Relaxed structures from a DFT study of the reaction O-H* + Hf(NMe2)4 → O-Hf(NMe2)3* + HNMe2 (first ligand exchange) on GaN(0001), with OH on three in four of the top Ga atoms and H2O on the rest

They can include metastable forms and reference structures, such as a clean host or a free molecule. Learned potentials proposed many of the starting structures, and made any amorphous part.

A slab (C6Ga48H41HfN51O12), relaxed in r2SCAN+rVV10 with the first 57 atoms held:
159
Lattice="11.0056 0 0 -5.5028 9.5311 0 0 0 32.5" pbc="T T F"
H 1.828 0.011 6
H -0.904 1.588 6.001
H 1.827 3.166 6.001
H 7.331 3.188 6
H 4.599 4.765 6.001
H 7.33 6.343 6
H 1.828 6.365 6.001
H -0.904 7.942 6.001
H 1.828 9.52 6.001
N 7.339 0.003 7.021
N 4.586 1.588 6.954
N 10.085 1.588 7.021
N 1.836 3.18 7.021
N 7.339 3.174 7.02
N -0.917 4.766 6.954
N 4.582 4.765 7.021
N -3.667 6.357 7.02
N 1.836 6.351 7.021
N -0.921 7.942 7.021
N 4.586 7.943 6.954
N -3.667 9.528 7.02
Ga 3.708 0.068 7.604
Ga 0.917 1.588 7.64
Ga 6.341 1.589 7.604
Ga 3.708 3.109 7.604
Ga -1.795 3.245 7.604
Ga 0.839 4.766 7.604
Ga 6.42 4.765 7.64
Ga -1.795 6.286 7.604
Ga 3.708 6.422 7.604
Ga 0.917 7.943 7.641
Ga 6.342 7.943 7.604
Ga 3.708 9.463 7.604
N 3.668 0 9.56
N 9.171 0 9.56
N 0.917 1.589 9.56
N 6.42 1.589 9.56
N -1.834 3.177 9.56
N 3.668 3.177 9.56
N 0.917 4.766 9.56
N 6.42 4.766 9.56
N -1.834 6.354 9.56
N 3.668 6.354 9.56
N -4.586 7.943 9.56
N 0.917 7.943 9.56
Ga 1.834 0 10.198
Ga 7.337 0 10.198
Ga -0.917 1.589 10.198
Ga 4.586 1.589 10.198
Ga 1.834 3.177 10.198
Ga 7.337 3.177 10.198
Ga -0.917 4.766 10.198
Ga 4.586 4.766 10.198
Ga -3.669 6.354 10.198
Ga 1.834 6.354 10.198
Ga -0.917 7.943 10.198
Ga 4.586 7.943 10.198
N 1.828 -0.001 12.14
N -0.916 1.595 12.134
N 4.585 1.59 12.138
N 1.836 3.171 12.14
N 7.329 3.167 12.135
N -0.911 4.778 12.144
N 4.587 4.776 12.147
N -3.663 6.347 12.142
N 1.838 6.353 12.145
N -0.921 7.946 12.141
N 4.584 7.942 12.149
N 1.834 9.52 12.137
Ga 3.664 0.007 12.789
Ga 9.174 0.007 12.777
Ga 0.914 1.587 12.785
Ga 6.416 1.571 12.785
Ga -1.839 3.19 12.766
Ga 3.674 3.179 12.78
Ga 0.925 4.762 12.791
Ga 6.426 4.759 12.788
Ga -1.832 6.361 12.807
Ga 3.666 6.362 12.814
Ga 0.91 7.935 12.789
Ga 6.422 7.934 12.791
N 3.655 0.024 14.726
N 9.178 0.025 14.723
N 6.41 1.542 14.735
N 0.9 1.587 14.73
N -1.845 3.202 14.694
N 3.678 3.183 14.723
N 0.939 4.748 14.737
N 6.436 4.74 14.722
N 0.908 7.929 14.72
N 6.43 7.923 14.728
N -1.823 6.37 14.765
N 3.67 6.368 14.785
Ga -0.927 1.621 15.311
Ga 7.335 3.145 15.347
Ga 4.606 4.76 15.337
Ga 1.844 9.493 15.333
Ga 4.577 1.597 15.375
Ga 1.844 3.161 15.355
Ga -0.907 4.769 15.358
Ga 1.816 6.346 15.404
Ga 7.343 6.339 15.401
Ga -0.923 7.978 15.391
Ga 4.616 7.962 15.386
Ga -3.677 9.521 15.362
O 7.533 2.745 17.141
O 1.661 0.173 17.179
O -1.094 1.962 17.223
O 1.982 2.922 17.201
O -0.876 4.568 17.192
O 4.722 4.588 17.193
O 7.087 6.274 17.208
O 1.496 6.531 17.207
O 4.513 8.232 17.205
O -1.003 8.368 17.187
O 2.127 9.048 17.21
O 4.658 1.735 17.253
H 1.822 1.954 17.356
H 8.898 2.132 17.351
H -0.78 2.914 17.367
H 1.782 8.093 17.354
H 3.141 8.889 17.355
H 6.729 2.354 17.515
H -0.14 5.091 17.545
H 5.449 5.177 17.491
H 5.331 8.634 17.542
H 4.606 0.816 17.585
H -3.169 9.183 17.64
H -3.165 5.882 17.665
H -0.475 7.754 17.712
H 1.979 5.897 17.865
Hf 3.66 3.31 18.672
H 6.802 4.273 18.753
N 2.509 5.043 19.185
H 4.18 6.332 19.272
H 0.628 4.112 19.365
H 0.796 2.049 19.514
N 2.872 1.745 19.747
H 1.262 0.372 19.778
C 6.521 4.237 19.802
C 1.221 4.889 19.85
H 0.642 5.825 19.809
C 3.243 6.149 19.8
H 2.655 7.078 19.751
H -1.952 9.269 19.826
N 5.212 3.646 19.986
H 4.803 0.971 20.098
C 1.495 1.41 20.055
H 6.567 5.259 20.213
C 3.754 0.722 20.281
H 7.298 3.651 20.318
H 1.322 4.622 20.912
H 3.471 5.961 20.858
H 1.288 1.514 21.131
H 3.628 0.603 21.368
C 4.973 3.489 21.415
H 3.965 3.12 21.61
H 5.69 2.787 21.867
H 5.091 4.448 21.939

A slab (C6Ga48H41HfN51O12), relaxed in r2SCAN+rVV10 with the first 57 atoms held:
159
Lattice="11.0056 0 0 -5.5028 9.5311 0 0 0 32.5" pbc="T T F"
H 1.828 0.011 6
H -0.904 1.588 6.001
H 1.827 3.166 6.001
H 7.331 3.188 6
H 4.599 4.765 6.001
H 7.33 6.343 6
H 1.828 6.365 6.001
H -0.904 7.942 6.001
H 1.828 9.52 6.001
N 7.339 0.003 7.021
N 4.586 1.588 6.954
N 10.085 1.588 7.021
N 1.836 3.18 7.021
N 7.339 3.174 7.02
N -0.917 4.766 6.954
N 4.582 4.765 7.021
N -3.667 6.357 7.02
N 1.836 6.351 7.021
N -0.921 7.942 7.021
N 4.586 7.942 6.954
N -3.667 9.528 7.02
Ga 3.708 0.068 7.604
Ga 0.917 1.588 7.64
Ga 6.341 1.589 7.604
Ga 3.708 3.109 7.604
Ga -1.795 3.245 7.604
Ga 0.839 4.766 7.604
Ga 6.42 4.765 7.64
Ga -1.795 6.286 7.604
Ga 3.708 6.422 7.604
Ga 0.917 7.942 7.64
Ga 6.342 7.943 7.604
Ga 3.708 9.463 7.604
N 3.668 0 9.56
N 9.171 0 9.56
N 0.917 1.588 9.56
N 6.42 1.588 9.56
N -1.834 3.177 9.56
N 3.668 3.177 9.56
N 0.917 4.766 9.56
N 6.42 4.766 9.56
N -1.834 6.354 9.56
N 3.668 6.354 9.56
N -4.586 7.943 9.56
N 0.917 7.943 9.56
Ga 1.834 0 10.198
Ga 7.337 0 10.198
Ga -0.917 1.588 10.198
Ga 4.586 1.588 10.198
Ga 1.834 3.177 10.198
Ga 7.337 3.177 10.198
Ga -0.917 4.766 10.198
Ga 4.586 4.766 10.198
Ga -3.668 6.354 10.198
Ga 1.834 6.354 10.198
Ga -0.917 7.943 10.198
Ga 4.586 7.943 10.198
N -0.914 1.601 12.134
N 1.838 3.171 12.138
N 7.334 3.176 12.142
N -0.917 4.778 12.142
N 4.594 4.768 12.144
N 1.834 6.34 12.132
N 7.335 6.349 12.15
N -0.922 7.944 12.144
N 4.588 7.952 12.132
N -3.665 9.525 12.145
N 1.829 9.525 12.135
N 4.58 1.588 12.152
Ga 9.173 0.009 12.764
Ga 0.921 1.583 12.778
Ga 6.417 1.586 12.786
Ga -1.833 3.195 12.786
Ga 3.67 3.183 12.791
Ga 0.914 4.752 12.795
Ga 6.427 4.76 12.805
Ga -1.837 6.358 12.81
Ga 3.671 6.367 12.772
Ga 0.916 7.924 12.77
Ga 6.414 7.939 12.797
Ga -1.834 9.529 12.811
N 9.168 0.029 14.702
N 0.918 1.578 14.711
N 6.419 1.569 14.735
N -1.833 3.209 14.719
N 3.677 3.199 14.746
N 0.917 4.731 14.738
N 3.681 6.384 14.701
N 0.929 7.904 14.695
N 6.402 7.94 14.741
N 6.429 4.747 14.763
N -1.844 6.364 14.762
N -1.837 9.53 14.777
Ga -0.916 1.615 15.307
Ga 4.59 4.797 15.303
Ga 1.835 9.504 15.275
Ga 4.589 1.598 15.389
Ga 1.836 3.153 15.375
Ga 7.357 3.151 15.396
Ga -0.916 4.776 15.419
Ga 1.85 6.319 15.353
Ga 7.329 6.361 15.396
Ga -0.896 7.934 15.39
Ga 4.573 7.977 15.389
Ga -3.687 9.53 15.367
O -0.889 1.787 17.155
O 4.591 1.869 17.202
O 1.949 2.794 17.208
O 7.6 2.992 17.205
O -0.842 5.104 17.219
O 4.539 5.107 17.228
O 2.139 6.082 17.161
O 7.044 6.501 17.22
O -0.57 8.028 17.205
O 4.183 8.047 17.189
O 1.854 9.151 17.169
O -3.96 9.518 17.219
H 2.727 8.623 17.339
H 9.258 2.197 17.415
H 2.895 2.595 17.41
H 3.641 5.566 17.401
H 1.04 8.601 17.378
H 5.281 5.71 17.476
H -3.966 8.59 17.524
H 6.796 2.653 17.623
H 1.401 5.601 17.561
H -0.681 7.138 17.58
H 4.591 1.053 17.717
H -3.336 5.946 17.706
H -0.631 4.345 17.797
H 4.704 8.639 17.778
Hf 0.741 1.553 18.677
H -2.033 9.312 18.73
H 8.611 0.831 19.104
H 1.955 4.256 19.401
N 10.536 0.061 19.512
N 0.069 3.323 19.542
H 0.583 5.382 19.541
H 3.13 8.669 19.604
C 3.483 0.265 19.706
C 9.107 0.118 19.765
H 4.454 0.774 19.835
N 2.375 1.176 19.872
H 9.074 2.768 19.917
C 0.979 4.406 19.868
H -1.645 4.509 19.917
H 5.128 7.542 20.026
H -4.33 8.407 20.106
C -1.21 3.537 20.195
C 5.604 8.5 20.288
H -2.039 8.995 20.465
H 8.891 0.408 20.804
H 1.141 4.489 20.954
C 2.399 1.707 21.226
H -1.114 3.528 21.292
H 1.524 2.325 21.425
H 3.298 2.314 21.411
H 5.46 8.645 21.369
H 2.404 0.89 21.964

A slab (C6Ga48H41HfN51O12), relaxed in r2SCAN+rVV10 with the first 57 atoms held:
159
Lattice="11.0056 0 0 -5.5028 9.5311 0 0 0 32.5" pbc="T T F"
H 1.828 0.011 6
H -0.904 1.588 6.001
H 1.827 3.166 6.001
H 7.331 3.188 6
H 4.599 4.765 6.001
H 7.33 6.343 6
H 1.828 6.365 6.001
H -0.904 7.942 6.001
H 1.828 9.52 6.001
N 7.339 0.003 7.021
N 4.586 1.588 6.954
N 10.085 1.588 7.021
N 1.836 3.18 7.021
N 7.339 3.174 7.02
N -0.917 4.766 6.954
N 4.582 4.765 7.021
N -3.667 6.357 7.02
N 1.836 6.351 7.021
N -0.921 7.942 7.021
N 4.586 7.943 6.954
N -3.667 9.528 7.02
Ga 3.708 0.068 7.604
Ga 0.917 1.588 7.64
Ga 6.341 1.589 7.604
Ga 3.708 3.109 7.604
Ga -1.795 3.245 7.604
Ga 0.839 4.766 7.604
Ga 6.42 4.765 7.64
Ga -1.795 6.286 7.604
Ga 3.708 6.422 7.604
Ga 0.917 7.943 7.641
Ga 6.342 7.943 7.604
Ga 3.708 9.463 7.604
N 3.668 0 9.56
N 9.171 0 9.56
N 0.917 1.589 9.56
N 6.42 1.589 9.56
N -1.834 3.177 9.56
N 3.668 3.177 9.56
N 0.917 4.766 9.56
N 6.42 4.766 9.56
N -1.834 6.354 9.56
N 3.668 6.354 9.56
N -4.586 7.943 9.56
N 0.917 7.943 9.56
Ga 1.834 0 10.198
Ga 7.337 0 10.198
Ga -0.917 1.589 10.198
Ga 4.586 1.589 10.198
Ga 1.834 3.177 10.198
Ga 7.337 3.177 10.198
Ga -0.917 4.766 10.198
Ga 4.586 4.766 10.198
Ga -3.669 6.354 10.198
Ga 1.834 6.354 10.198
Ga -0.917 7.943 10.198
Ga 4.586 7.943 10.198
N 7.336 0 12.143
N -0.911 1.599 12.128
N 1.839 3.176 12.146
N 7.329 3.163 12.14
N -0.916 4.772 12.147
N 4.584 4.777 12.138
N 7.343 6.341 12.137
N 1.825 6.354 12.144
N -0.915 7.943 12.143
N 4.585 7.949 12.142
N -3.67 9.522 12.132
N 4.59 1.591 12.151
Ga 3.665 0.002 12.784
Ga 9.174 0.018 12.776
Ga 0.92 1.577 12.773
Ga 6.42 1.577 12.826
Ga 3.681 3.186 12.788
Ga 9.165 3.181 12.78
Ga 0.915 4.763 12.793
Ga 6.419 4.753 12.788
Ga -1.834 6.359 12.798
Ga 3.659 6.365 12.784
Ga 0.917 7.948 12.799
Ga 6.425 7.926 12.775
N 3.653 0.003 14.718
N 9.195 0.041 14.71
N 0.932 1.568 14.702
N 3.688 3.206 14.74
N 9.162 3.188 14.707
N 6.412 4.741 14.709
N 3.644 6.393 14.733
N 0.915 7.947 14.735
N 6.429 7.904 14.719
N 6.417 1.554 14.795
N 0.915 4.748 14.763
N -1.834 6.365 14.761
Ga 1.852 3.15 15.289
Ga 4.596 7.969 15.289
Ga -0.902 1.629 15.36
Ga 4.571 1.589 15.388
Ga 7.33 3.165 15.408
Ga -0.94 4.765 15.355
Ga 4.595 4.807 15.372
Ga 7.335 6.31 15.368
Ga 1.816 6.36 15.383
Ga -0.915 7.972 15.367
Ga -3.672 9.511 15.357
Ga 1.871 9.508 15.418
O -0.499 1.862 17.14
O 4.179 1.67 17.191
O 1.953 2.883 17.208
O 7.467 3.202 17.198
O -0.95 4.79 17.242
O 4.753 5.133 17.166
O 7.247 6.083 17.23
O 1.764 6.43 17.233
O -0.957 8.177 17.208
O 4.72 8.286 17.199
O 2.29 9.235 17.202
O -3.906 9.385 17.195
H 1.153 2.33 17.432
H 2.823 2.334 17.368
H 6.281 5.867 17.368
H 3.884 8.816 17.406
H 5.579 8.797 17.378
H -0.561 3.929 17.481
H 3.966 5.557 17.535
H 1.915 8.396 17.513
H 4.31 0.799 17.594
H 1.181 5.736 17.567
H -0.155 7.775 17.571
H -3.238 8.798 17.57
H -1.204 2.095 17.776
Hf 8.119 4.426 18.536
H -1.891 6.988 18.469
H 5.201 3.314 18.775
H 0.375 4.075 19.401
N -2.113 6.565 19.376
H -4.077 7.335 19.39
N -1.525 3.156 19.522
H -0.066 6.162 19.64
H 0.416 2.341 19.734
H 7.872 1.814 19.797
C 5.385 3.582 19.812
H 9.472 1.069 19.89
C -0.142 3.271 19.93
N 6.669 4.237 19.96
C -3.161 7.415 19.973
H -2.84 8.463 20.007
C 8.895 1.973 20.143
H 4.56 4.229 20.151
C -0.88 6.652 20.171
H 5.344 2.664 20.423
H -0.602 7.696 20.359
H -0.043 3.474 21.01
H -3.364 7.084 20.99
H -1.018 6.149 21.13
H 8.882 2.049 21.241
C 6.956 4.492 21.355
H 7.979 4.855 21.49
H 6.269 5.234 21.792
H 6.857 3.574 21.953
